Relaxed structures: R-3m Bi2Se3(0001) on I4/mmm Sr4As2O(001)

5 cells of Bi2Se3(0001) on 3 of Sr4As2O(001), with [10-10] along [1-10]; the film is strained by −1.0% and −4.7% in the plane and +3.0% along its normal. The learned potential PET-MAD placed the film on the substrate, for up to three pairs of terminations. DFT then relaxed up to 6 Å on each side of the interface, with the rest of the substrate held and the rest of the film rigid, and the same atoms of each slab alone.

The interface (18 As, 30 Bi, 9 O, 45 Se and 36 Sr atoms), relaxed in r2SCAN+rVV10:
138
Lattice="4.8388 4.8388 0 -9.6777 4.8388 0 0 0 67.2" pbc="T T F"
Sr 0.001 0.007 7.663
Sr -4.838 4.846 7.663
Sr 0.001 4.846 7.663
As -2.423 2.415 8.196
As 2.415 2.415 8.196
As -2.423 7.254 8.196
O -4.839 4.838 10.267
O 0 4.838 10.267
O 4.839 4.838 10.267
Sr -0.003 2.42 10.396
Sr -7.26 4.838 10.393
Sr -2.421 4.838 10.393
Sr 2.418 4.838 10.393
Sr -4.841 7.259 10.396
Sr -0.003 7.259 10.396
As -2.419 2.419 12.652
As 2.419 2.419 12.652
As -2.419 7.258 12.652
Sr 0 0 13.262
Sr -4.839 4.839 13.262
Sr 0 4.839 13.262
Sr -2.419 2.419 15.764
Sr 2.419 2.419 15.764
Sr -2.419 7.258 15.764
As 0 0 16.373
As -4.839 4.839 16.373
As 0 4.839 16.373
Sr -4.839 2.419 18.588
O -2.419 2.419 18.588
Sr 0 2.419 18.588
O 2.419 2.419 18.588
Sr -7.258 4.839 18.588
Sr -2.419 4.839 18.588
Sr 2.419 4.839 18.588
Sr -4.839 7.258 18.588
O -2.419 7.258 18.588
As 0 0 20.803
As -4.839 4.839 20.803
As 0 4.839 20.803
Sr -2.419 2.419 21.413
Sr 2.419 2.419 21.413
Sr -2.419 7.258 21.413
Sr 0 0 23.915
Sr -4.839 4.839 23.915
Sr 0 4.839 23.915
As -2.419 2.419 24.524
As 2.419 2.419 24.524
As -2.419 7.258 24.524
Sr 0.005 2.416 26.712
Sr -2.419 4.839 26.704
O -0.006 4.83 26.672
Sr -4.847 7.258 26.741
Sr -7.251 4.826 26.761
O -4.837 4.836 26.751
Sr 2.408 4.84 26.78
Sr 0.001 7.248 26.791
O -4.84 9.675 26.789
As -2.406 2.433 28.916
As 2.407 2.414 28.924
As -2.423 7.232 28.927
Sr 0.026 0.025 29.565
Sr -0.129 4.703 29.648
Sr -4.762 4.905 29.595
Se 0.363 2.133 32.144
Se -6.406 4.032 32.216
Se -2.5 4.988 32.154
Se 1.374 5.993 32.158
Se -5.431 7.895 32.199
Bi -1.835 2.786 33.82
Bi 2.014 3.755 33.813
Bi -0.871 6.634 33.826
Bi -8.652 4.709 33.891
Bi -4.763 5.657 33.914
Se -4.094 3.45 35.803
Se -0.223 4.403 35.786
Se 3.655 5.369 35.796
Se -6.959 6.359 35.809
Se -3.101 7.35 35.81
Bi 0.48 2.207 37.818
Bi -6.294 4.142 37.818
Bi -2.423 5.11 37.818
Bi 1.448 6.078 37.818
Bi -5.326 8.013 37.818
Se -1.765 2.865 39.438
Se 2.106 3.832 39.438
Se -8.54 4.8 39.438
Se -4.669 5.768 39.438
Se -0.797 6.736 39.438
Se -4.069 3.464 42.249
Se -0.198 4.431 42.249
Se 3.673 5.399 42.249
Se -6.973 6.367 42.249
Se -3.102 7.335 42.249
Bi 0.463 2.187 43.867
Bi -6.312 4.123 43.867
Bi -2.44 5.09 43.867
Bi 1.431 6.058 43.867
Bi -5.344 7.994 43.867
Se -1.787 2.841 45.854
Se 2.084 3.809 45.854
Se -8.562 4.777 45.854
Se -4.691 5.745 45.854
Se -0.819 6.712 45.854
Bi -1.133 0.594 47.842
Bi -4.036 3.497 47.842
Bi -0.165 4.465 47.842
Bi -6.939 6.4 47.842
Bi -3.068 7.368 47.842
Se 0.493 2.219 49.462
Se -6.282 4.155 49.462
Se -2.411 5.123 49.462
Se 1.461 6.09 49.462
Se -5.314 8.026 49.462
Se -1.811 2.818 52.274
Se 2.06 3.786 52.274
Se -8.586 4.754 52.274
Se -4.714 5.722 52.274
Se -0.843 6.69 52.274
Bi -4.053 3.477 53.892
Bi -0.182 4.445 53.892
Bi 3.689 5.413 53.892
Bi -6.957 6.381 53.892
Bi -3.086 7.349 53.892
Se 0.495 2.219 55.858
Se -6.279 4.154 55.858
Se -2.408 5.122 55.858
Se 1.463 6.09 55.858
Se -5.311 8.025 55.858
Bi -1.735 2.895 57.841
Bi 2.136 3.863 57.841
Bi -8.51 4.831 57.841
Bi -4.639 5.798 57.841
Bi -0.768 6.766 57.841
Se -1.071 0.654 59.444
Se -3.975 3.558 59.444
Se -0.104 4.526 59.444
Se -6.878 6.461 59.444
Se -3.007 7.429 59.444

The strained slab of R-3m Bi2Se3(0001) alone (30 Bi and 45 Se atoms), relaxed in r2SCAN+rVV10:
75
Lattice="4.8388 4.8388 0 -9.6777 4.8388 0 0 0 40.32" pbc="T T F"
Se 0.385 2.1 6.57
Se -6.388 4.036 6.57
Se -2.517 5.003 6.571
Se 1.354 5.97 6.569
Se -5.42 7.907 6.57
Bi -1.855 2.763 8.171
Bi 2.017 3.731 8.17
Bi -8.627 4.7 8.171
Bi -4.758 5.668 8.171
Bi -0.886 6.636 8.17
Se -4.085 3.434 10.154
Se -0.212 4.403 10.153
Se 3.659 5.369 10.153
Se -6.987 6.338 10.155
Se -3.115 7.306 10.154
Bi 0.465 2.176 12.125
Bi -6.309 4.112 12.125
Bi -2.438 5.079 12.125
Bi 1.433 6.047 12.125
Bi -5.342 7.983 12.125
Se -1.781 2.834 13.745
Se 2.09 3.802 13.745
Se -8.555 4.769 13.745
Se -4.684 5.737 13.745
Se -0.813 6.705 13.745
Se -4.085 3.433 16.556
Se -0.214 4.401 16.556
Se 3.658 5.369 16.556
Se -6.988 6.336 16.556
Se -3.117 7.304 16.556
Bi 0.448 2.157 18.174
Bi -6.327 4.092 18.174
Bi -2.456 5.06 18.174
Bi 1.415 6.028 18.174
Bi -5.359 7.963 18.174
Se -1.803 2.811 20.161
Se 2.068 3.778 20.161
Se -8.577 4.746 20.161
Se -4.706 5.714 20.161
Se -0.835 6.682 20.161
Bi -4.051 3.466 22.149
Bi -0.18 4.434 22.149
Bi 3.691 5.402 22.149
Bi -6.955 6.37 22.149
Bi -3.084 7.337 22.149
Se 0.477 2.189 23.769
Se -6.297 4.124 23.769
Se -2.426 5.092 23.769
Se 1.445 6.06 23.769
Se -5.329 7.995 23.769
Se -1.827 2.788 26.58
Se 2.045 3.756 26.58
Se -8.601 4.723 26.58
Se -4.73 5.691 26.58
Se -0.859 6.659 26.58
Bi -4.069 3.447 28.199
Bi -0.198 4.415 28.199
Bi 3.673 5.382 28.199
Bi -6.972 6.35 28.199
Bi -3.101 7.318 28.199
Se 0.48 2.188 30.165
Se -6.294 4.123 30.165
Se -2.423 5.091 30.165
Se 1.448 6.059 30.165
Se -5.327 7.995 30.165
Bi -1.751 2.864 32.148
Bi 2.12 3.832 32.148
Bi -8.525 4.8 32.148
Bi -4.654 5.768 32.148
Bi -0.783 6.736 32.148
Se -1.087 0.624 33.751
Se -3.99 3.527 33.751
Se -0.119 4.495 33.751
Se -6.893 6.43 33.751
Se -3.022 7.398 33.751
